Relaxed structures: P-3m1 SrMg2Sb2(0001) on P3221 SiO2(10-10)

4 cells of SrMg2Sb2(0001) on 3 of SiO2(10-10), with [11-20] along [1-210]; the film is strained by +3.4% and −1.1% in the plane and −0.5% along its normal. The learned potential PET-MAD placed the film on the substrate, for up to three pairs of terminations. DFT then relaxed up to 6 Å on each side of the interface, with the rest of the substrate held and the rest of the film rigid, and the same atoms of each slab alone.

The interface (24 Mg, 90 O, 24 Sb, 45 Si and 12 Sr atoms), relaxed in r2SCAN+rVV10:
195
Lattice="4.874 0 0 0 16.1483 0 0 0 56" pbc="T T F"
O 0.984 3.945 6.757
O 0.984 9.328 6.757
O 0.984 14.711 6.757
O 2.753 0.761 6.996
O 2.753 6.143 6.996
O 2.753 11.526 6.996
Si 1.468 5.165 7.547
Si 1.468 10.547 7.547
Si 1.468 15.93 7.547
Si 3.839 1.584 7.764
Si 3.839 6.967 7.764
Si 3.839 12.349 7.764
O 0.406 1.032 7.853
O 0.406 6.415 7.853
O 0.406 11.797 7.853
O 3.558 2.802 8.709
O 3.558 8.185 8.709
O 3.558 13.568 8.709
O 1.97 4.863 9.111
O 1.97 10.246 9.111
O 1.97 15.629 9.111
Si 2.636 3.586 9.806
Si 2.636 8.969 9.806
Si 2.636 14.352 9.806
O 1.626 2.469 10.381
O 1.626 7.852 10.381
O 1.626 13.235 10.381
O 3.572 4.16 10.992
O 3.572 9.543 10.992
O 3.572 14.926 10.992
O 4.532 1.18 11.516
O 4.532 6.563 11.516
O 4.532 11.946 11.516
Si 1.129 1.802 11.76
Si 1.129 7.185 11.76
Si 1.129 12.568 11.76
Si 3.569 0 12.061
Si 3.569 5.383 12.061
Si 3.569 10.765 12.061
O 2.092 0.604 12.287
O 2.092 5.987 12.287
O 2.092 11.37 12.287
O 1.107 2.984 12.856
O 1.107 8.367 12.856
O 1.107 13.75 12.856
O 4.112 4.779 13.454
O 4.112 10.161 13.454
O 4.112 15.544 13.454
Si 0.173 3.588 14.022
Si 0.173 8.971 14.022
Si 0.173 14.354 14.022
O 4.112 2.398 14.59
O 4.112 7.781 14.59
O 4.112 13.164 14.59
O 1.107 4.193 15.188
O 1.107 9.575 15.188
O 1.107 14.958 15.188
O 2.092 1.19 15.757
O 2.092 6.573 15.757
O 2.092 11.956 15.757
Si 3.569 1.794 15.982
Si 3.569 7.177 15.982
Si 3.569 12.56 15.982
Si 1.132 0 16.282
Si 1.132 5.383 16.282
Si 1.132 10.765 16.282
O 4.529 0.604 16.508
O 4.529 5.987 16.508
O 4.529 11.37 16.508
O 3.544 2.984 17.077
O 3.544 8.367 17.077
O 3.544 13.75 17.077
O 1.675 4.779 17.675
O 1.675 10.161 17.675
O 1.675 15.544 17.675
Si 2.61 3.588 18.243
Si 2.61 8.971 18.243
Si 2.61 14.354 18.243
O 1.675 2.398 18.811
O 1.675 7.781 18.811
O 1.675 13.164 18.811
O 3.544 4.193 19.409
O 3.544 9.575 19.409
O 3.544 14.958 19.409
O 4.529 1.19 19.977
O 4.529 6.573 19.977
O 4.529 11.956 19.977
Si 1.132 1.794 20.203
Si 1.132 7.177 20.203
Si 1.132 12.56 20.203
Si 3.569 0 20.503
Si 3.569 5.383 20.503
Si 3.569 10.765 20.503
O 2.092 0.604 20.729
O 2.092 5.987 20.729
O 2.092 11.37 20.729
O 1.107 2.984 21.298
O 1.107 8.367 21.298
O 1.107 13.75 21.298
O 4.121 4.792 21.895
O 4.123 10.155 21.896
O 4.091 15.528 21.893
Si 0.151 3.574 22.448
Si 0.111 8.903 22.443
Si 0.184 14.373 22.472
O 4.022 7.705 22.935
O 4.065 2.396 22.981
O 4.174 13.147 23.051
O 1.066 15.048 23.643
O 1.065 4.131 23.652
O 0.971 9.374 23.724
O 2.252 11.602 23.944
O 2.109 6.457 24.14
O 2.052 1.31 24.203
Si 3.534 1.914 24.429
Si 3.533 7.162 24.378
Si 3.555 12.463 24.368
Si 1.093 0.117 24.719
Si 1.105 5.341 24.704
Si 1.177 10.652 24.662
O 4.483 0.712 24.971
O 4.546 6.036 24.959
O 4.666 11.432 25.004
O 3.571 3.198 25.431
O 3.425 8.402 25.412
O 3.094 13.556 25.427
O 1.68 15.679 26.116
O 1.575 4.758 26.163
O 1.695 10.2 26.164
Si 2.477 8.773 26.706
Si 2.239 14.173 26.711
Si 2.655 3.573 26.756
O 0.864 13.299 26.919
O 1.411 7.648 26.986
O 1.906 2.284 27.236
Mg 0.705 11.428 27.522
Mg 1.03 5.975 27.743
Mg 2.348 0.57 27.891
Mg 4.423 14.161 28.105
Sb 3.525 4.812 28.848
Sb 3.948 9.305 28.761
Sb 2.934 11.955 29.268
Sb 0.073 0.245 29.512
Sr 0.642 3.016 30.957
Sr 2.896 7.046 31.222
Sr 0.464 11.088 31.317
Sr 2.652 15.071 31.268
Sb 2.83 1.644 33.204
Sb 0.393 5.681 33.204
Sb 2.83 9.718 33.204
Sb 0.393 13.755 33.204
Mg 0.393 0.327 34.092
Mg 2.83 4.364 34.092
Mg 0.393 8.401 34.092
Mg 2.83 12.438 34.092
Mg 2.832 1.626 36.099
Mg 0.395 5.663 36.099
Mg 2.832 9.7 36.099
Mg 0.395 13.737 36.099
Sb 0.392 0.307 36.987
Sb 2.829 4.344 36.987
Sb 0.392 8.381 36.987
Sb 2.829 12.418 36.987
Sr 0.393 2.996 38.987
Sr 2.83 7.033 38.987
Sr 0.393 11.07 38.987
Sr 2.83 15.107 38.987
Sb 2.83 1.644 40.986
Sb 0.393 5.681 40.986
Sb 2.83 9.718 40.986
Sb 0.393 13.755 40.986
Mg 0.393 0.327 41.873
Mg 2.83 4.364 41.873
Mg 0.393 8.401 41.873
Mg 2.83 12.438 41.873
Mg 2.832 1.626 43.88
Mg 0.395 5.663 43.88
Mg 2.832 9.7 43.88
Mg 0.395 13.737 43.88
Sb 0.392 0.307 44.768
Sb 2.829 4.344 44.768
Sb 0.392 8.381 44.768
Sb 2.829 12.418 44.768
Sr 0.395 3.014 46.742
Sr 2.832 7.051 46.742
Sr 0.395 11.088 46.742
Sr 2.832 15.125 46.742
Sb 2.827 1.655 48.84
Sb 0.39 5.692 48.84
Sb 2.827 9.729 48.84
Sb 0.39 13.766 48.84
Mg 0.388 0.341 49.362
Mg 2.825 4.378 49.362
Mg 0.388 8.415 49.362
Mg 2.825 12.452 49.362

The strained slab of P-3m1 SrMg2Sb2(0001) alone (24 Mg, 24 Sb and 12 Sr atoms), relaxed in r2SCAN+rVV10:
60
Lattice="4.874 0 0 0 16.1483 0 0 0 34.56" pbc="T T F"
Mg 2.652 1.623 6.905
Mg 0.214 5.66 6.904
Mg 2.654 9.698 6.905
Mg 0.215 13.735 6.904
Sb 0.215 0.31 7.426
Sb 2.653 4.346 7.424
Sb 0.218 8.383 7.426
Sb 2.654 12.421 7.424
Sr 0.218 2.981 9.523
Sr 2.65 7.018 9.523
Sr 0.22 11.056 9.523
Sr 2.657 15.093 9.523
Sb 2.655 1.655 11.498
Sb 0.218 5.692 11.498
Sb 2.655 9.729 11.498
Sb 0.218 13.767 11.498
Mg 0.218 0.338 12.385
Mg 2.655 4.375 12.385
Mg 0.218 8.413 12.385
Mg 2.655 12.45 12.385
Mg 2.657 1.637 14.392
Mg 0.22 5.674 14.392
Mg 2.657 9.711 14.392
Mg 0.22 13.748 14.392
Sb 0.217 0.319 15.28
Sb 2.654 4.356 15.28
Sb 0.217 8.393 15.28
Sb 2.654 12.43 15.28
Sr 0.218 3.007 17.28
Sr 2.655 7.044 17.28
Sr 0.218 11.081 17.28
Sr 2.655 15.118 17.28
Sb 2.655 1.655 19.279
Sb 0.218 5.692 19.279
Sb 2.655 9.729 19.279
Sb 0.218 13.767 19.279
Mg 0.218 0.338 20.166
Mg 2.655 4.375 20.166
Mg 0.218 8.413 20.166
Mg 2.655 12.45 20.166
Mg 2.657 1.637 22.174
Mg 0.22 5.674 22.174
Mg 2.657 9.711 22.174
Mg 0.22 13.748 22.174
Sb 0.217 0.319 23.061
Sb 2.654 4.356 23.061
Sb 0.217 8.393 23.061
Sb 2.654 12.43 23.061
Sr 0.22 3.025 25.035
Sr 2.657 7.062 25.035
Sr 0.22 11.099 25.035
Sr 2.657 15.136 25.035
Sb 2.652 1.666 27.134
Sb 0.215 5.704 27.134
Sb 2.652 9.741 27.134
Sb 0.215 13.778 27.134
Mg 0.213 0.353 27.656
Mg 2.65 4.39 27.656
Mg 0.213 8.427 27.656
Mg 2.65 12.464 27.656

The interface (24 Mg, 90 O, 24 Sb, 45 Si and 12 Sr atoms), relaxed in r2SCAN+rVV10:
195
Lattice="4.874 0 0 0 16.1483 0 0 0 57.6" pbc="T T F"
O 4.473 4.505 7.183
O 4.473 9.888 7.183
O 4.473 15.271 7.183
Si 4.843 3.753 8.434
Si 4.843 9.136 8.434
Si 4.843 14.519 8.434
O 4.135 2.419 8.976
O 4.135 7.802 8.976
O 4.135 13.184 8.976
O 1.075 4.196 9.53
O 1.075 9.578 9.53
O 1.075 14.961 9.53
O 2.128 1.178 10.12
O 2.128 6.56 10.12
O 2.128 11.943 10.12
Si 3.595 1.794 10.366
Si 3.595 7.177 10.366
Si 3.595 12.559 10.366
Si 1.16 5.38 10.642
Si 1.16 10.763 10.642
Si 1.16 16.146 10.642
O 4.555 0.599 10.872
O 4.555 5.982 10.872
O 4.555 11.364 10.872
O 3.562 2.972 11.468
O 3.562 8.355 11.468
O 3.562 13.738 11.468
O 1.696 4.76 12.025
O 1.696 10.143 12.025
O 1.696 15.526 12.025
Si 2.619 3.579 12.628
Si 2.619 8.961 12.628
Si 2.619 14.344 12.628
O 1.676 2.396 13.193
O 1.676 7.778 13.193
O 1.676 13.161 13.193
O 3.544 4.193 13.793
O 3.544 9.575 13.793
O 3.544 14.958 13.793
O 4.529 1.19 14.362
O 4.529 6.573 14.362
O 4.529 11.956 14.362
Si 1.132 1.794 14.588
Si 1.132 7.177 14.588
Si 1.132 12.56 14.588
Si 3.569 0 14.888
Si 3.569 5.383 14.888
Si 3.569 10.765 14.888
O 2.092 0.604 15.113
O 2.092 5.987 15.113
O 2.092 11.37 15.113
O 1.107 2.984 15.682
O 1.107 8.367 15.682
O 1.107 13.75 15.682
O 4.112 4.779 16.28
O 4.112 10.161 16.28
O 4.112 15.544 16.28
Si 0.173 3.588 16.848
Si 0.173 8.971 16.848
Si 0.173 14.354 16.848
O 4.112 2.398 17.416
O 4.112 7.781 17.416
O 4.112 13.164 17.416
O 1.107 4.193 18.014
O 1.107 9.575 18.014
O 1.107 14.958 18.014
O 2.092 1.19 18.583
O 2.092 6.573 18.583
O 2.092 11.956 18.583
Si 3.569 1.794 18.809
Si 3.569 7.177 18.809
Si 3.569 12.56 18.809
Si 1.132 0 19.108
Si 1.132 5.383 19.108
Si 1.132 10.765 19.108
O 4.529 0.604 19.334
O 4.529 5.987 19.334
O 4.529 11.37 19.334
O 3.544 2.984 19.903
O 3.544 8.367 19.903
O 3.544 13.75 19.903
O 1.675 4.779 20.501
O 1.675 10.161 20.501
O 1.675 15.544 20.501
Si 2.61 3.588 21.069
Si 2.61 8.971 21.069
Si 2.61 14.354 21.069
O 1.675 2.398 21.637
O 1.675 7.781 21.637
O 1.675 13.164 21.637
O 3.544 4.193 22.235
O 3.544 9.575 22.235
O 3.544 14.958 22.235
O 4.529 1.19 22.804
O 4.529 6.573 22.804
O 4.529 11.956 22.804
Si 1.132 1.794 23.03
Si 1.132 7.177 23.03
Si 1.132 12.56 23.03
Si 3.567 0.006 23.323
Si 3.574 5.377 23.336
Si 3.57 10.771 23.313
O 2.086 0.597 23.538
O 2.09 5.971 23.541
O 2.093 11.369 23.544
O 1.151 8.368 24.126
O 1.126 2.956 24.179
O 0.999 13.687 24.188
O 4.112 4.721 24.716
O 4.136 10.133 24.667
O 4.136 15.588 24.709
Si 0.096 8.881 25.234
Si 0.137 3.522 25.331
Si 4.806 14.237 25.281
O 3.979 7.627 25.52
O 3.626 13.147 25.534
O 4.089 2.281 25.821
O 0.935 4.126 26.644
O 1.762 6.615 26.559
O 0.857 9.412 26.576
O 0.749 14.677 26.62
Si 3.261 7.188 26.901
O 1.436 11.968 26.863
Si 3.002 12.485 26.901
O 2.659 0.303 27.006
O 3.805 11.093 27.129
Si 3.704 1.536 27.213
Si 0.875 5.577 27.425
O 4.102 5.82 27.434
Si 0.477 10.764 27.409
Si 1.316 15.787 27.644
O 0.228 0.877 27.816
O 3.35 8.335 27.95
O 3.261 13.503 28.069
O 2.996 2.609 28.184
Mg 3.564 4.379 28.972
Mg 2.428 8.909 29.433
Mg 4.308 13.55 29.59
Mg 1.9 1.849 29.693
Sb 1.463 6.095 29.944
Sb 0.147 10.591 30.048
Sb 1.757 15.074 30.169
Sb 4.445 2.706 30.979
Sr 4.605 7.868 32.212
Sr 2.066 12.086 32.289
Sr 4.348 16.118 32.395
Sr 2.015 3.999 32.513
Sb 2.019 1.267 34.34
Sb 4.456 5.304 34.34
Sb 2.019 9.341 34.34
Sb 4.456 13.378 34.34
Mg 4.456 2.584 35.228
Mg 2.019 6.621 35.228
Mg 4.456 10.658 35.228
Mg 2.019 14.695 35.228
Mg 2.021 1.285 37.235
Mg 4.458 5.322 37.235
Mg 2.021 9.36 37.235
Mg 4.458 13.396 37.235
Sb 4.455 2.604 38.122
Sb 2.018 6.641 38.122
Sb 4.455 10.678 38.122
Sb 2.018 14.715 38.122
Sr 2.019 3.952 40.123
Sr 4.456 7.99 40.123
Sr 2.019 12.027 40.123
Sr 4.456 16.064 40.123
Sb 2.019 1.267 42.121
Sb 4.456 5.304 42.121
Sb 2.019 9.341 42.121
Sb 4.456 13.378 42.121
Mg 4.456 2.584 43.009
Mg 2.019 6.621 43.009
Mg 4.456 10.658 43.009
Mg 2.019 14.695 43.009
Mg 2.021 1.285 45.016
Mg 4.458 5.322 45.016
Mg 2.021 9.36 45.016
Mg 4.458 13.396 45.016
Sb 4.455 2.604 45.904
Sb 2.018 6.641 45.904
Sb 4.455 10.678 45.904
Sb 2.018 14.715 45.904
Sr 2.021 3.934 47.878
Sr 4.458 7.971 47.878
Sr 2.021 12.008 47.878
Sr 4.458 16.046 47.878
Sb 2.016 1.256 49.976
Sb 4.453 5.293 49.976
Sb 2.016 9.33 49.976
Sb 4.453 13.367 49.976
Mg 4.451 2.57 50.498
Mg 2.014 6.607 50.498
Mg 4.451 10.644 50.498
Mg 2.014 14.681 50.498
